Relaxed structures from a DFT study of these cases:
- MoCl5 adsorbed on a full inhibitor layer of acetic acid (bound by AcOH + OH* → C2H3O2* + H2O; 4.1 per nm²) on amorphous TiO2 with 4.1 OH per nm²
- the reaction MoCl5 → MoCl4* + Cl* at a full inhibitor layer of acetic acid (bound by AcOH + OH* → C2H3O2* + H2O; 4.1 per nm²) on amorphous TiO2 with 4.1 OH per nm²
- MoCl5 adsorbed on a full inhibitor layer of acetic acid (bound by AcOH + OH* → C2H3O2* + H2O; 4.1 per nm²), less one molecule per cell, on amorphous TiO2 with 4.1 OH per nm²
- the reaction O-H* + MoCl5 → O-MoCl4* + HCl at a full inhibitor layer of acetic acid (bound by AcOH + OH* → C2H3O2* + H2O; 4.1 per nm²), less one molecule per cell, on amorphous TiO2 with 4.1 OH per nm²
- the reaction MoCl5 → MoCl4* + Cl* at a full inhibitor layer of acetic acid (bound by AcOH + OH* → C2H3O2* + H2O; 4.1 per nm²), less one molecule per cell, on amorphous TiO2 with 4.1 OH per nm²
- the reaction [C2H3O2]* + MoCl5 → Cl* + [C2H3O2]MoCl4* at a full inhibitor layer of acetic acid (bound by AcOH + OH* → C2H3O2* + H2O; 4.1 per nm²), less one molecule per cell, on amorphous TiO2 with 4.1 OH per nm²

They can include metastable forms and reference structures, such as a clean host or a free molecule. Learned potentials proposed many of the starting structures, and made any amorphous part.

A slab (C12Cl5H18MoO81Ti36, net moment 1 μB), relaxed in r2SCAN+rVV10 with the first 47 atoms held:
153
Lattice="13 0 0 -6.5 11.2583 0 0 0 30" pbc="T T F"
O 7.145 3.862 6
O -3.152 5.491 6.403
O 4.19 3.112 6.476
O 3.922 0.177 6.751
Ti 8.773 4.061 6.781
O -2.293 8.465 6.923
O 9.6 2.466 7.042
Ti 5.65 3.967 7.069
Ti -2.344 6.75 7.475
Ti 3.905 1.723 7.724
O 5.365 5.664 7.66
Ti -2.189 10.043 7.885
O -0.652 6.258 7.987
Ti 9.406 1.253 8.396
O 8.118 4.448 8.43
O 4.618 8.38 8.356
O 4.009 11.092 8.418
O 5.609 2.754 8.466
O 7.615 0.843 8.588
O 2.293 1.978 8.579
O -0.467 9.516 8.633
O -3.709 9.711 8.83
Ti 5.281 6.845 9.042
O 4.681 0.531 9.054
O -3.212 6.684 9.059
O 7.301 7.459 9.077
O 1.489 4.777 9.332
O 6.505 10.214 9.357
Ti 4.756 9.804 9.48
Ti 6.247 1.338 9.596
Ti 8.244 5.801 9.605
Ti 0.101 5.889 9.558
Ti -5.105 9.102 9.731
O 9.809 2.031 9.945
O 3.756 6.204 9.909
Ti 1.299 1.832 10.098
Ti 0.307 9.35 10.187
O 2.165 9.78 10.227
O -0.526 1.768 10.281
O 6.402 5.481 10.282
O 0.693 7.411 10.531
Ti 2.87 4.807 10.566
O -1.097 5.112 10.661
O 4.293 3.589 10.766
O 5.373 8.192 10.752
O -0.17 11.157 10.923
O 1.778 0.325 10.963
O 8.955 4.963 11.121
Ti 10.959 1.412 11.188
O 6.767 2.586 11.185
O 4.358 10.733 11.24
O 1.825 3.091 11.309
O -1.355 8.933 11.311
O -4.371 8.708 11.396
Ti 5.788 4.273 11.452
Ti -2.414 4.82 11.855
Ti 2.65 10.183 11.927
O 1.954 5.506 12.097
O 8.828 0.766 12.229
O 3.158 8.147 12.228
O 10.856 2.924 12.259
O 4.687 5.761 12.294
Ti 1.576 7.333 12.28
Ti -2.839 8.525 12.285
O 0.932 9.32 12.334
Ti 5.151 7.691 12.42
O -2.467 6.692 12.492
Ti 2.326 0.201 12.729
Ti -0.676 10.352 12.7
Ti 7.479 1.832 12.781
O -2.584 10.52 12.797
O 6.848 7.239 12.968
Ti 1.815 3.512 13.163
O 6.083 4.05 13.408
O 6.297 0.695 13.48
O 5.526 9.302 13.518
O 11.414 0.923 13.624
O 2.303 1.789 13.578
O 0.164 3.709 13.702
O -5.19 10.401 13.686
O -2.284 4.677 13.788
O -3.713 8.165 14.036
Ti 7.449 8.588 14.011
O 3.01 9.98 14.016
Ti -1.442 2.829 14.126
Ti 4.609 5.173 14.062
O 1.277 7.394 14.134
O -0.857 9.072 14.15
O 8.167 2.713 14.286
O 3.105 4.296 14.278
Ti -3.02 6.309 14.322
O 4.25 7.084 14.387
Ti 4.757 10.641 14.556
O 8.353 5.608 14.777
Ti 2.872 8.393 14.983
Ti 7.19 4.279 15.115
Ti -0.267 7.838 15.309
O -0.021 2.023 15.546
O -1.716 6.804 15.471
O 10.534 2.853 15.6
O 5.704 5.45 15.622
H 4.028 1.019 15.675
O 5.793 2.76 15.731
O 6.866 8.081 15.698
O 6.177 11.075 15.819
H -1.36 10.895 15.877
C 0.301 0.923 16.026
C 6.039 1.571 16.049
O 4.305 8.956 15.981
O 10.056 0.276 16.148
Ti 8.891 2.274 16.111
Ti 5.331 7.328 16.097
O 1.416 9.155 16.136
C 4.885 0.636 16.222
O 7.218 1.115 16.257
O 0.716 6.426 16.523
O 2.894 6.839 16.464
O 8.072 3.723 16.665
C 1.901 6.077 16.731
H 2.153 1.671 16.772
H -4.523 11.143 16.84
H 1.464 4.017 16.882
C 1.473 0.843 16.954
O -0.516 8.867 17.06
H 3.19 4.415 17.153
C 0.659 9.297 17.174
H 4.635 0.572 17.285
C 2.161 4.73 17.321
C 10.167 0.49 17.405
O 9.495 1.459 17.876
H 4.82 10.008 17.901
H 1.113 0.913 17.984
O 5.427 7.066 17.96
H 1.28 10.997 18.221
H 5.823 4.563 18.346
C 4.527 10.962 18.325
H 1.963 4.775 18.395
C 1.159 9.928 18.407
H 11.92 0.299 18.53
H 2.132 9.504 18.662
C 4.927 6.379 18.935
H 0.462 9.768 19.224
C 5.631 5.113 19.27
H 4.011 10.839 19.276
O 3.925 6.819 19.526
H 6.608 5.368 19.688
Cl 1.017 6.885 19.939
H 5.071 4.515 19.981
Cl 2.658 4.365 21.025
Mo 2.821 6.676 21.368
Cl 2.991 8.995 21.413
Cl 4.907 6.403 22.285
Cl 1.739 6.601 23.325

A slab (C12Cl5H18MoO81Ti36, net moment 1 μB), relaxed in r2SCAN+rVV10 with the first 47 atoms held:
153
Lattice="13 0 0 -6.5 11.2583 0 0 0 30" pbc="T T F"
O 7.145 3.862 6
O -3.152 5.491 6.403
O 4.19 3.112 6.476
O 3.922 0.177 6.751
Ti 8.773 4.061 6.781
O -2.293 8.465 6.923
O 9.6 2.466 7.042
Ti 5.65 3.967 7.07
Ti -2.344 6.75 7.475
Ti 3.905 1.723 7.724
O 5.365 5.664 7.66
Ti -2.189 10.043 7.885
O -0.652 6.258 7.987
Ti 9.406 1.253 8.396
O 8.118 4.448 8.43
O 4.618 8.38 8.356
O 4.009 11.092 8.418
O 5.609 2.754 8.466
O 7.615 0.843 8.588
O 2.293 1.978 8.579
O -0.467 9.516 8.633
O -3.709 9.711 8.83
Ti 5.281 6.845 9.042
O 4.681 0.531 9.054
O -3.212 6.684 9.059
O 7.301 7.459 9.077
O 1.489 4.777 9.332
O 6.505 10.214 9.357
Ti 4.756 9.804 9.48
Ti 6.247 1.338 9.596
Ti 8.244 5.801 9.605
Ti 0.101 5.889 9.558
Ti -5.105 9.102 9.731
O 9.809 2.031 9.945
O 3.756 6.204 9.909
Ti 1.299 1.832 10.098
Ti 0.307 9.35 10.187
O 2.165 9.78 10.227
O -0.526 1.768 10.281
O 6.402 5.481 10.282
O 0.693 7.411 10.531
Ti 2.87 4.807 10.566
O -1.097 5.112 10.661
O 4.293 3.589 10.766
O 5.373 8.192 10.752
O -0.17 11.157 10.923
O 1.778 0.325 10.963
O 8.955 4.963 11.12
Ti 10.959 1.41 11.188
O 6.766 2.586 11.183
O 4.359 10.73 11.24
O 1.826 3.09 11.311
O -1.356 8.933 11.307
O -4.371 8.707 11.398
Ti 5.787 4.275 11.452
Ti -2.414 4.818 11.854
Ti 2.653 10.177 11.927
O 1.95 5.507 12.098
O 8.833 0.761 12.228
O 3.153 8.143 12.211
O 10.853 2.921 12.258
O 4.678 5.759 12.29
Ti 1.572 7.332 12.282
Ti -2.836 8.524 12.285
O 0.931 9.319 12.337
Ti 5.145 7.689 12.419
O -2.463 6.691 12.491
Ti 2.327 0.199 12.728
Ti -0.676 10.352 12.699
Ti 7.482 1.828 12.774
O -2.583 10.519 12.798
O 6.844 7.23 12.963
Ti 1.815 3.509 13.167
O 6.086 4.066 13.402
O 6.298 0.694 13.477
O 5.529 9.297 13.514
O 11.412 0.918 13.624
O 2.302 1.785 13.58
O 0.161 3.703 13.696
O -5.189 10.396 13.682
O -2.285 4.674 13.786
O -3.71 8.162 14.038
Ti 7.45 8.582 13.998
O 3.015 9.967 14.017
Ti -1.444 2.822 14.126
Ti 4.601 5.183 14.063
O 1.285 7.394 14.149
O -0.86 9.063 14.143
O 8.167 2.721 14.269
O 3.103 4.296 14.284
Ti -3.009 6.307 14.323
O 4.231 7.089 14.377
Ti 4.759 10.635 14.557
O 8.366 5.618 14.798
Ti 2.871 8.385 14.995
Ti 7.187 4.287 15.1
Ti -0.261 7.843 15.312
O -0.03 2.022 15.547
O -1.698 6.789 15.474
O 10.527 2.85 15.594
O 5.714 5.469 15.608
H 3.996 1.081 15.693
O 5.787 2.782 15.7
O 6.866 8.076 15.688
H -1.409 10.935 15.844
O 6.18 11.072 15.816
C 0.296 0.924 16.026
C 6.022 1.594 16.026
O 4.324 8.956 15.987
O 10.052 0.273 16.144
Ti 8.881 2.269 16.1
Ti 5.332 7.333 16.116
C 4.86 0.674 16.212
O 7.199 1.128 16.229
O 1.415 9.181 16.152
O 2.92 6.878 16.479
O 0.739 6.493 16.608
O 8.067 3.721 16.653
H -4.441 11.215 16.708
H 2.071 1.742 16.889
C 1.923 6.162 16.85
C 1.47 0.84 16.951
O -0.549 8.911 17.02
H 3.062 4.397 17.165
C 0.62 9.359 17.152
H 4.636 0.597 17.28
C 10.159 0.496 17.401
H 1.332 4.276 17.637
C 2.212 4.914 17.612
H 8.185 7.309 17.653
O 9.473 1.459 17.865
H 4.898 10.07 17.891
H 1.109 0.716 17.975
O 5.577 7.065 17.977
H 7.918 5.623 18.066
H 0.993 11.13 18.191
C 4.534 10.992 18.327
C 1.05 10.055 18.377
C 7.887 6.642 18.463
H 11.875 0.38 18.59
H 2.498 5.192 18.63
H 2.08 9.794 18.611
C 6.488 6.94 18.88
H 0.397 9.791 19.204
H 8.561 6.722 19.31
H 4.001 10.804 19.258
Cl 3.172 7.74 19.768
O 6.22 7.05 20.088
Cl 4.31 4.924 20.774
Mo 4.635 7.11 21.501
Cl 5.223 9.352 21.61
Cl 6.227 6.493 23.015
Cl 3.014 7.146 23.049

A slab (C12Cl5H18MoO81Ti36, net moment 1 μB), relaxed in r2SCAN+rVV10 with the first 47 atoms held:
153
Lattice="13 0 0 -6.5 11.2583 0 0 0 30" pbc="T T F"
O 7.145 3.862 6
O -3.152 5.491 6.403
O 4.19 3.112 6.476
O 3.922 0.177 6.751
Ti 8.773 4.061 6.781
O -2.293 8.465 6.923
O 9.6 2.466 7.042
Ti 5.65 3.967 7.069
Ti -2.344 6.75 7.475
Ti 3.905 1.723 7.724
O 5.365 5.664 7.66
Ti -2.189 10.043 7.885
O -0.652 6.258 7.987
Ti 9.406 1.253 8.396
O 8.118 4.448 8.43
O 4.618 8.38 8.356
O 4.009 11.092 8.418
O 5.609 2.754 8.466
O 7.615 0.843 8.588
O 2.293 1.978 8.579
O -0.467 9.516 8.633
O -3.709 9.711 8.83
Ti 5.281 6.845 9.042
O 4.681 0.531 9.054
O -3.212 6.684 9.059
O 7.301 7.459 9.077
O 1.489 4.777 9.332
O 6.505 10.214 9.357
Ti 4.756 9.804 9.48
Ti 6.247 1.338 9.596
Ti 8.244 5.801 9.605
Ti 0.101 5.889 9.558
Ti -5.105 9.102 9.731
O 9.809 2.031 9.945
O 3.756 6.204 9.909
Ti 1.299 1.832 10.098
Ti 0.307 9.35 10.187
O 2.165 9.78 10.227
O -0.526 1.768 10.281
O 6.402 5.481 10.282
O 0.693 7.411 10.531
Ti 2.87 4.807 10.566
O -1.097 5.112 10.661
O 4.293 3.589 10.766
O 5.373 8.192 10.752
O -0.17 11.157 10.923
O 1.778 0.325 10.963
O 8.953 4.959 11.119
Ti 10.96 1.408 11.187
O 6.765 2.587 11.186
O 4.358 10.73 11.24
O 1.825 3.091 11.309
O -1.356 8.932 11.308
O -4.376 8.705 11.398
Ti 5.786 4.275 11.455
Ti -2.416 4.816 11.85
Ti 2.651 10.172 11.925
O 1.952 5.506 12.099
O 8.827 0.756 12.234
O 3.157 8.141 12.192
O 10.854 2.921 12.255
O 4.681 5.764 12.296
Ti 1.578 7.336 12.285
Ti -2.84 8.523 12.28
O 0.931 9.318 12.333
Ti 5.143 7.693 12.42
O -2.471 6.689 12.486
Ti 2.329 0.204 12.728
Ti -0.678 10.35 12.701
Ti 7.478 1.825 12.778
O -2.585 10.517 12.796
O 6.841 7.236 12.969
Ti 1.814 3.516 13.163
O 6.078 4.057 13.411
O 6.292 0.694 13.479
O 5.526 9.302 13.514
O 11.408 0.921 13.616
O 2.304 1.793 13.578
O 0.161 3.711 13.696
O -5.189 10.402 13.679
O -2.291 4.671 13.783
O -3.711 8.163 14.032
Ti 7.452 8.589 14
O 3.007 9.948 14.02
Ti -1.446 2.829 14.121
Ti 4.601 5.184 14.066
O 1.292 7.412 14.149
O -0.852 9.073 14.15
O 8.163 2.709 14.282
O 3.101 4.302 14.282
Ti -3.027 6.305 14.314
O 4.237 7.096 14.398
Ti 4.754 10.639 14.548
O 8.351 5.604 14.777
Ti 2.86 8.402 15.043
Ti 7.185 4.276 15.112
Ti -0.271 7.83 15.307
O -0.025 2.031 15.541
O -1.712 6.79 15.456
O 10.531 2.845 15.597
O 5.706 5.456 15.62
H 3.995 1.06 15.739
O 5.786 2.767 15.732
O 6.88 8.087 15.693
H -1.4 10.92 15.843
O 6.182 11.081 15.8
C 0.284 0.936 16.037
O 4.321 8.961 15.997
O 10.047 0.263 16.116
C 6.028 1.577 16.051
Ti 8.889 2.265 16.104
Ti 5.346 7.336 16.095
C 4.87 0.649 16.236
O 7.207 1.115 16.249
O 1.43 9.175 16.228
O 0.71 6.436 16.531
O 2.891 6.837 16.492
O 8.072 3.714 16.661
C 1.892 6.079 16.747
H 2.082 1.704 16.897
H 1.435 4.022 16.882
H -4.571 11.173 16.933
C 1.405 0.864 17.027
O -0.563 8.866 17.024
H 3.165 4.402 17.155
C 0.594 9.33 17.198
H 4.663 0.544 17.305
C 2.139 4.725 17.325
C 10.122 0.425 17.386
O 9.486 1.412 17.865
H 5.396 10.65 17.93
H 0.979 0.916 18.034
O 5.45 7.057 17.957
H 1.227 11.049 18.234
H 5.873 4.556 18.342
H 3.933 9.787 18.274
C 4.378 10.783 18.293
H 1.943 4.767 18.4
C 0.963 10.014 18.451
C 4.955 6.364 18.928
H 1.825 9.519 18.9
H 0.132 9.976 19.15
C 5.667 5.102 19.266
H 4.36 11.178 19.304
O 3.946 6.793 19.516
H 6.637 5.365 19.695
Cl 1.03 6.894 19.925
H 5.104 4.5 19.971
Cl 2.673 4.369 20.999
Cl 3.057 8.992 21.348
Mo 2.844 6.677 21.353
Cl 4.927 6.391 22.287
Cl 1.752 6.637 23.302

A slab (C12H18O81Ti36), relaxed in r2SCAN+rVV10 with the first 47 atoms held:
147
Lattice="13 0 0 -6.5 11.2583 0 0 0 27.5" pbc="T T F"
O 7.145 3.862 6
O -3.152 5.491 6.403
O 4.19 3.112 6.476
O 3.922 0.177 6.751
Ti 8.773 4.061 6.781
O -2.293 8.465 6.923
O 9.6 2.466 7.042
Ti 5.65 3.967 7.069
Ti -2.344 6.75 7.476
Ti 3.905 1.723 7.724
O 5.365 5.664 7.66
Ti -2.189 10.043 7.885
O -0.652 6.258 7.987
Ti 9.406 1.253 8.396
O 8.118 4.448 8.43
O 4.618 8.38 8.356
O 4.009 11.092 8.418
O 5.609 2.754 8.466
O 7.615 0.843 8.588
O 2.293 1.978 8.579
O -0.467 9.516 8.633
O -3.709 9.711 8.83
Ti 5.281 6.845 9.042
O 4.681 0.531 9.054
O -3.212 6.684 9.059
O 7.301 7.459 9.077
O 1.489 4.777 9.332
O 6.505 10.214 9.357
Ti 4.756 9.804 9.48
Ti 6.247 1.338 9.596
Ti 8.244 5.801 9.605
Ti 0.101 5.889 9.558
Ti -5.105 9.102 9.731
O 9.809 2.031 9.945
O 3.756 6.204 9.909
Ti 1.299 1.832 10.098
Ti 0.307 9.35 10.187
O 2.165 9.78 10.227
O -0.526 1.768 10.281
O 6.402 5.481 10.282
O 0.693 7.411 10.531
Ti 2.87 4.807 10.566
O -1.097 5.112 10.661
O 4.293 3.589 10.766
O 5.373 8.192 10.752
O -0.17 11.157 10.923
O 1.778 0.325 10.963
O 8.952 4.971 11.125
Ti 10.96 1.423 11.194
O 6.764 2.584 11.184
O 4.35 10.74 11.24
O 1.827 3.091 11.311
O -1.356 8.937 11.299
Ti 5.79 4.272 11.45
O -4.359 8.713 11.395
Ti -2.415 4.835 11.859
Ti 2.642 10.225 11.93
O 1.959 5.51 12.094
O 8.824 0.802 12.211
O 10.854 2.942 12.255
O 4.696 5.743 12.294
Ti 1.565 7.327 12.271
Ti -2.829 8.534 12.293
O 0.931 9.329 12.335
Ti 5.172 7.676 12.422
O 3.156 8.16 12.362
O -2.459 6.701 12.499
Ti 2.323 0.202 12.729
Ti -0.675 10.366 12.683
Ti 7.474 1.859 12.794
O -2.581 10.539 12.786
O 6.863 7.233 12.967
Ti 1.823 3.511 13.167
O 6.106 4.034 13.412
O 6.308 0.7 13.482
O 5.535 9.302 13.497
O 11.438 0.945 13.6
O 2.3 1.789 13.584
O 0.171 3.721 13.695
O -5.182 10.4 13.696
O -2.281 4.686 13.792
O -3.711 8.168 14.044
Ti 7.452 8.587 14.022
O 3.016 10.068 13.979
Ti -1.434 2.842 14.12
Ti 4.634 5.15 14.067
O 1.236 7.357 14.101
O -0.897 9.053 14.107
O 8.182 2.715 14.305
O 3.117 4.291 14.283
Ti -3.013 6.319 14.336
O 4.292 7.059 14.364
Ti 4.77 10.652 14.53
O 8.366 5.613 14.803
Ti 2.917 8.384 14.814
Ti 7.204 4.283 15.149
Ti -0.271 7.858 15.281
O -0.005 2.037 15.541
O -1.711 6.81 15.489
O 10.552 2.859 15.605
O 5.714 5.446 15.636
H 4.059 1.019 15.657
O 5.818 2.752 15.747
O 6.859 8.095 15.699
O 6.186 11.089 15.801
O 4.285 8.976 15.887
H -1.337 10.889 15.867
C 0.321 0.931 15.999
O 1.416 9.156 15.992
O 10.074 0.29 16.134
C 6.064 1.562 16.062
Ti 8.914 2.272 16.115
Ti 5.315 7.338 16.112
C 4.907 0.628 16.213
O 7.241 1.106 16.282
O 2.906 6.877 16.373
O 0.728 6.478 16.557
H -4.425 11.177 16.648
O 8.098 3.719 16.684
H 2.152 1.706 16.777
C 1.922 6.161 16.758
C 1.523 0.827 16.886
O -0.463 8.915 17.027
C 0.746 9.264 17.087
H 4.642 0.557 17.272
H 1.452 4.156 17.27
H 3.207 4.52 17.256
C 10.195 0.483 17.391
C 2.216 4.896 17.504
H 1.194 0.746 17.925
O 9.532 1.446 17.886
O 5.362 7.189 17.949
H 4.773 9.95 17.873
C 1.367 9.729 18.341
H 1.51 10.809 18.274
C 4.563 10.93 18.286
H 12.003 0.212 18.413
H 2.335 9.24 18.469
H 2.171 5.115 18.574
H 5.31 4.783 18.906
C 4.635 6.806 19.001
H 0.715 9.504 19.18
H 4.093 10.861 19.265
O 3.668 7.424 19.383
C 5.172 5.566 19.654
H 6.16 5.781 20.065
H 4.506 5.235 20.446

A slab (C12H18O81Ti36), relaxed in r2SCAN+rVV10 with the first 47 atoms held:
147
Lattice="13 0 0 -6.5 11.2583 0 0 0 27.5" pbc="T T F"
O 7.145 3.862 6
O -3.152 5.491 6.403
O 4.19 3.112 6.476
O 3.922 0.177 6.751
Ti 8.773 4.061 6.781
O -2.293 8.465 6.923
O 9.6 2.466 7.042
Ti 5.65 3.967 7.069
Ti -2.344 6.75 7.476
Ti 3.905 1.723 7.724
O 5.365 5.664 7.66
Ti -2.189 10.043 7.885
O -0.652 6.258 7.987
Ti 9.406 1.253 8.396
O 8.118 4.448 8.43
O 4.618 8.38 8.356
O 4.009 11.092 8.418
O 5.609 2.754 8.466
O 7.615 0.843 8.588
O 2.293 1.978 8.579
O -0.467 9.516 8.633
O -3.709 9.711 8.83
Ti 5.281 6.845 9.042
O 4.681 0.531 9.054
O -3.212 6.684 9.059
O 7.301 7.459 9.077
O 1.489 4.777 9.332
O 6.505 10.214 9.357
Ti 4.756 9.804 9.48
Ti 6.247 1.338 9.596
Ti 8.244 5.801 9.605
Ti 0.101 5.889 9.558
Ti -5.105 9.102 9.731
O 9.809 2.031 9.945
O 3.756 6.204 9.909
Ti 1.299 1.832 10.098
Ti 0.307 9.35 10.187
O 2.165 9.78 10.227
O -0.526 1.768 10.281
O 6.402 5.481 10.282
O 0.693 7.411 10.531
Ti 2.87 4.807 10.566
O -1.097 5.112 10.661
O 4.293 3.589 10.766
O 5.373 8.192 10.752
O -0.17 11.157 10.923
O 1.778 0.325 10.963
O 8.951 4.966 11.122
Ti 10.96 1.415 11.191
O 6.763 2.587 11.189
O 4.354 10.734 11.24
O 1.827 3.09 11.311
O -1.358 8.935 11.302
O -4.365 8.703 11.394
Ti 5.786 4.276 11.457
Ti -2.417 4.827 11.852
Ti 2.647 10.192 11.926
O 1.955 5.507 12.098
O 8.825 0.775 12.224
O 3.155 8.147 12.246
O 10.849 2.934 12.251
O 4.685 5.755 12.298
Ti 1.571 7.332 12.279
Ti -2.835 8.529 12.287
O 0.928 9.322 12.334
Ti 5.153 7.685 12.42
O -2.464 6.695 12.494
Ti 2.325 0.205 12.729
Ti -0.678 10.362 12.687
Ti 7.478 1.84 12.787
O -2.583 10.53 12.789
O 6.847 7.23 12.973
Ti 1.818 3.515 13.167
O 6.09 4.053 13.419
O 6.3 0.696 13.481
O 5.531 9.302 13.503
O 11.42 0.936 13.596
O 2.295 1.791 13.585
O 0.162 3.72 13.689
O -5.181 10.393 13.68
O -2.291 4.677 13.786
O -3.712 8.162 14.041
Ti 7.449 8.582 14.016
O 3.011 9.999 13.995
Ti -1.444 2.841 14.115
Ti 4.614 5.175 14.073
O 1.265 7.387 14.134
O -0.881 9.063 14.124
O 8.17 2.71 14.296
O 3.107 4.297 14.289
Ti -3.02 6.312 14.326
O 4.253 7.085 14.384
Ti 4.761 10.648 14.527
O 8.361 5.605 14.799
Ti 2.892 8.397 14.951
Ti 7.191 4.281 15.138
Ti -0.27 7.85 15.286
O -0.02 2.043 15.535
O -1.699 6.79 15.465
O 10.541 2.852 15.599
O 5.709 5.457 15.633
H 4.018 1.054 15.713
O 5.805 2.756 15.741
O 6.871 8.092 15.703
H -1.382 10.91 15.83
O 6.202 11.089 15.771
O 4.304 8.98 15.95
C 0.304 0.943 16.005
O 10.073 0.276 16.108
C 6.046 1.566 16.059
Ti 8.901 2.263 16.106
Ti 5.332 7.339 16.124
O 1.413 9.169 16.127
C 4.884 0.638 16.223
O 7.222 1.103 16.272
O 2.9 6.863 16.44
O 0.716 6.484 16.595
O 8.089 3.708 16.676
C 1.904 6.156 16.812
H -4.488 11.2 16.794
H 2.091 1.733 16.868
C 1.452 0.86 16.964
O -0.544 8.901 17.013
C 0.643 9.296 17.152
H 4.66 0.529 17.288
H 3.154 4.485 17.291
C 10.169 0.435 17.375
H 1.389 4.173 17.373
C 2.182 4.893 17.567
O 9.52 1.406 17.871
H 5.459 10.653 17.858
H 1.049 0.821 17.98
O 5.375 7.183 17.968
H 4.007 9.811 18.29
C 4.461 10.804 18.263
H 1.468 10.859 18.3
C 1.129 9.832 18.438
H 2.184 5.129 18.634
H 1.972 9.222 18.774
C 4.609 6.941 19.029
H 5.172 4.89 19.184
H 0.329 9.802 19.172
O 3.649 7.622 19.314
H 4.49 11.225 19.264
C 5.083 5.764 19.831
H 6.085 5.971 20.212
H 4.405 5.567 20.657

A slab (C12Cl5H18MoO81Ti36, net moment 1 μB), relaxed in r2SCAN+rVV10 with the first 47 atoms held:
153
Lattice="13 0 0 -6.5 11.2583 0 0 0 30" pbc="T T F"
O 7.145 3.862 6
O -3.152 5.491 6.403
O 4.19 3.112 6.476
O 3.922 0.177 6.751
Ti 8.773 4.061 6.781
O -2.293 8.465 6.923
O 9.6 2.466 7.042
Ti 5.65 3.967 7.07
Ti -2.344 6.75 7.475
Ti 3.905 1.723 7.724
O 5.365 5.664 7.66
Ti -2.189 10.043 7.885
O -0.652 6.258 7.987
Ti 9.406 1.253 8.396
O 8.118 4.448 8.43
O 4.618 8.38 8.356
O 4.009 11.092 8.418
O 5.609 2.754 8.466
O 7.615 0.843 8.588
O 2.293 1.978 8.579
O -0.467 9.516 8.633
O -3.709 9.711 8.83
Ti 5.281 6.845 9.042
O 4.681 0.531 9.054
O -3.212 6.684 9.059
O 7.301 7.459 9.077
O 1.489 4.777 9.332
O 6.505 10.214 9.357
Ti 4.756 9.804 9.48
Ti 6.247 1.338 9.596
Ti 8.244 5.801 9.605
Ti 0.101 5.889 9.558
Ti -5.105 9.102 9.731
O 9.809 2.031 9.945
O 3.756 6.204 9.909
Ti 1.299 1.832 10.098
Ti 0.307 9.35 10.187
O 2.165 9.78 10.227
O -0.526 1.768 10.281
O 6.402 5.481 10.282
O 0.693 7.411 10.531
Ti 2.87 4.807 10.566
O -1.097 5.112 10.661
O 4.293 3.589 10.766
O 5.373 8.192 10.752
O -0.17 11.157 10.923
O 1.778 0.325 10.963
O 6.779 2.582 11.09
O 8.947 4.979 11.132
Ti 10.963 1.452 11.203
O 4.348 10.766 11.24
O 1.832 3.092 11.338
O -1.383 8.942 11.26
Ti 5.8 4.236 11.439
O -4.34 8.736 11.412
Ti -2.422 4.883 11.863
Ti 2.619 10.323 11.912
O 8.747 0.84 12.08
O 2.023 5.515 12.118
O 10.951 3.01 12.224
Ti 1.57 7.331 12.261
Ti -2.8 8.551 12.322
O 0.928 9.338 12.333
O 4.825 5.724 12.387
Ti 5.206 7.663 12.435
O -2.469 6.716 12.54
O 3.169 8.132 12.469
Ti -0.671 10.399 12.646
Ti 2.338 0.241 12.729
Ti 7.4 1.921 12.774
O -2.578 10.581 12.769
O 6.883 7.244 13.037
Ti 1.947 3.558 13.185
O 6.101 3.781 13.337
O 5.548 9.357 13.431
O 6.298 0.712 13.488
O 11.451 1.023 13.557
O 2.399 1.837 13.591
O 0.266 3.771 13.7
O -5.164 10.469 13.737
O -2.307 4.701 13.807
O -1.011 8.958 13.949
O 3.015 10.144 13.895
O 8.553 2.497 14.093
Ti -1.35 2.912 14.068
Ti 4.951 5.064 14.13
O 1.226 7.369 14.084
O -3.748 8.135 14.104
Ti 7.447 8.654 14.053
O 3.368 4.299 14.257
Ti -3.004 6.332 14.415
O 4.374 7.089 14.415
Ti 4.757 10.679 14.437
Ti 2.931 8.373 14.666
Ti -0.294 7.938 15.219
O 8.499 5.566 15.276
H 4.537 2.106 15.446
O 0.054 2.055 15.489
O -1.671 6.791 15.488
O 10.664 2.975 15.637
O 6.754 8.271 15.693
Ti 9 2.433 15.806
O 4.204 9.142 15.807
O 1.336 9.269 15.85
O 6.056 11.153 15.812
O 5.778 5.622 15.929
C 0.285 0.941 15.983
O 9.908 0.52 16.078
O 7.101 3.285 16.128
H 2.253 0.257 16.213
O 7.155 1.128 16.189
Ti 5.193 7.548 16.191
C 6.462 2.148 16.272
O 2.884 7.035 16.312
C 4.992 2.147 16.444
O 0.713 6.701 16.644
Ti 7.477 5.232 16.665
C 1.499 0.745 16.838
O -0.605 9.158 16.791
H 4.655 3.052 16.946
C 1.91 6.416 16.862
C 0.617 9.472 16.898
H 4.69 1.255 16.99
H 1.886 1.699 17.187
C 9.967 0.669 17.34
H 1.784 4.375 17.347
O 9.135 4.089 17.435
H 1.283 0.074 17.668
O 9.247 1.632 17.785
C 2.223 5.277 17.78
H 4.467 10.124 17.832
H 3.295 5.153 17.912
Cl 8.106 6.929 17.965
O 5.104 7.58 18.035
H 1.221 11.047 18.149
C 1.159 9.959 18.18
C 4.293 11.111 18.25
H 11.752 0.366 18.361
H 2.142 9.524 18.35
H 1.74 5.45 18.741
Cl 6.791 3.986 18.965
H 0.484 9.676 18.984
Cl -1.417 3.105 19.121
Mo 9.319 3.479 19.094
C 4.462 7.599 19.205
H 3.824 11.074 19.231
O 3.285 7.872 19.291
H 5.8 6.289 20.218
Cl 9.534 5.255 20.445
C 5.35 7.274 20.365
H 6.179 7.983 20.395
Cl 8.712 1.935 20.681
H 4.786 7.306 21.292
